Relaxed surfaces of Sc3Hf5N8 (R-3m)

Miller indices refer to the conventional cell with roughly a = 6.4 Å, c = 15.7 Å. A slab's termination, or an adsorbate's site, needn't be the most stable one. Unless it was free, the lattice is the bulk crystal's, which may come from another functional.

A (01-12) slab with S added as an adsorbate (Hf10N16SSc6), relaxed in r2SCAN with the first 16 atoms held:
33
Lattice="6.3798 0 0 0 6.3825 0 0 0 21.7921" pbc="T T F"
N 3.19 0.051 6.242
N 0 0.038 6.268
N 0 3.154 6.257
N 3.19 3.156 6.268
Sc 1.598 4.792 6.346
Sc 4.782 4.792 6.346
Hf 1.6 1.593 6.379
Hf 4.78 1.593 6.379
Hf 0 0.003 8.521
Sc 3.19 0.003 8.521
N 1.589 1.605 8.512
N 4.791 1.605 8.512
Hf 0 3.194 8.521
Hf 3.19 3.194 8.521
N 1.589 4.783 8.53
N 4.791 4.783 8.53
N 0 0.004 10.829
Sc 1.628 1.61 10.776
Sc 4.752 1.61 10.776
N 0.001 3.201 10.804
Hf 1.618 4.777 10.761
Hf 4.761 4.777 10.761
N 3.19 3.205 10.886
N 3.19 6.362 10.883
Hf 0 0.005 12.918
N 1.497 4.815 12.868
N 4.886 4.816 12.87
Sc 0 3.204 12.981
N 1.632 1.57 13.086
N 4.749 1.57 13.087
Hf 3.191 3.213 13.211
Hf 3.19 6.329 13.214
S 3.185 4.713 15.217

A (01-12) slab with S added as an adsorbate (Hf10N16SSc6), relaxed in r2SCAN with the first 16 atoms held:
33
Lattice="6.3798 0 0 0 6.3825 0 0 0 21.7921" pbc="T T F"
N 1.615 1.578 6.229
N 4.765 1.578 6.229
N 1.61 4.804 6.23
N 4.77 4.804 6.23
Sc 0 3.189 6.343
Hf 0 0.005 6.391
Hf 3.19 0.008 6.379
Hf 3.19 3.188 6.391
Sc 1.595 1.597 8.515
Sc 4.785 1.597 8.515
N 0 3.214 8.53
N 3.19 3.205 8.515
Hf 1.595 4.788 8.515
Hf 4.785 4.788 8.515
N 0 6.371 8.515
N 3.19 6.363 8.5
Hf 0 0.008 10.754
Sc 3.19 0.026 10.79
Hf 0 3.177 10.77
Hf 3.19 3.18 10.767
N 1.601 4.784 10.808
N 4.78 4.784 10.809
N 1.589 1.606 10.876
N 4.79 1.606 10.876
N 0.001 6.32 12.844
N 0 3.279 12.852
N 3.189 3.135 13.029
Sc 1.58 4.798 12.981
Sc 4.802 4.798 12.981
N 3.189 0.074 13.076
Hf 1.551 1.593 13.221
Hf 4.828 1.592 13.224
S 6.378 1.605 15.229

A (01-12) slab with S added as an adsorbate (Hf10N16SSc6), relaxed in r2SCAN with the first 16 atoms held:
33
Lattice="6.3798 0 0 0 6.3825 0 0 0 21.7921" pbc="T T F"
N 3.19 0.051 6.242
N 0 0.038 6.268
N 0 3.154 6.257
N 3.19 3.156 6.268
Sc 1.598 4.792 6.346
Sc 4.782 4.792 6.346
Hf 1.6 1.593 6.379
Hf 4.78 1.593 6.379
Hf 0 0.003 8.521
Sc 3.19 0.003 8.521
N 1.589 1.605 8.512
N 4.791 1.605 8.512
Hf 0 3.194 8.521
Hf 3.19 3.194 8.521
N 1.589 4.783 8.53
N 4.791 4.783 8.53
Sc 1.541 1.601 10.774
Sc 4.838 1.601 10.774
N 0 3.21 10.838
N 3.19 3.191 10.833
Hf 1.552 4.784 10.759
Hf 4.828 4.784 10.759
N 0 6.372 10.863
N 3.19 6.377 10.855
Hf 3.19 3.174 12.918
N 1.706 4.787 12.888
N 4.673 4.787 12.889
Hf 3.19 6.376 12.946
N 1.616 1.589 13.079
N 4.765 1.588 13.079
Hf 0 0 13.25
Sc 0 3.295 13.274
S 0 5.102 15.277

A (01-12) slab with S added as an adsorbate (Hf10N16SSc6), relaxed in r2SCAN with the first 16 atoms held:
33
Lattice="6.3798 0 0 0 6.3825 0 0 0 21.7921" pbc="T T F"
N 3.19 0.051 6.242
N 0 0.038 6.268
N 0 3.154 6.257
N 3.19 3.156 6.268
Sc 1.598 4.792 6.346
Sc 4.782 4.792 6.346
Hf 1.6 1.593 6.379
Hf 4.78 1.593 6.379
Hf 0 0.003 8.521
Sc 3.19 0.003 8.521
N 1.589 1.605 8.512
N 4.791 1.605 8.512
Hf 0 3.194 8.521
Hf 3.19 3.194 8.521
N 1.589 4.783 8.53
N 4.791 4.783 8.53
Sc 1.609 1.634 10.769
Sc 4.77 1.634 10.769
N 0 3.205 10.847
N 3.19 3.211 10.791
Hf 1.606 4.744 10.764
Hf 4.774 4.744 10.764
N 0 6.371 10.842
N 3.19 6.362 10.881
Hf 0 0.019 12.924
Hf 3.19 0.006 12.987
N 1.594 1.546 13.009
N 4.786 1.544 13.006
N 1.586 4.831 12.968
N 4.795 4.833 12.966
Sc 6.379 3.183 13.052
Hf 3.191 3.183 13.378
S 3.206 3.312 15.633
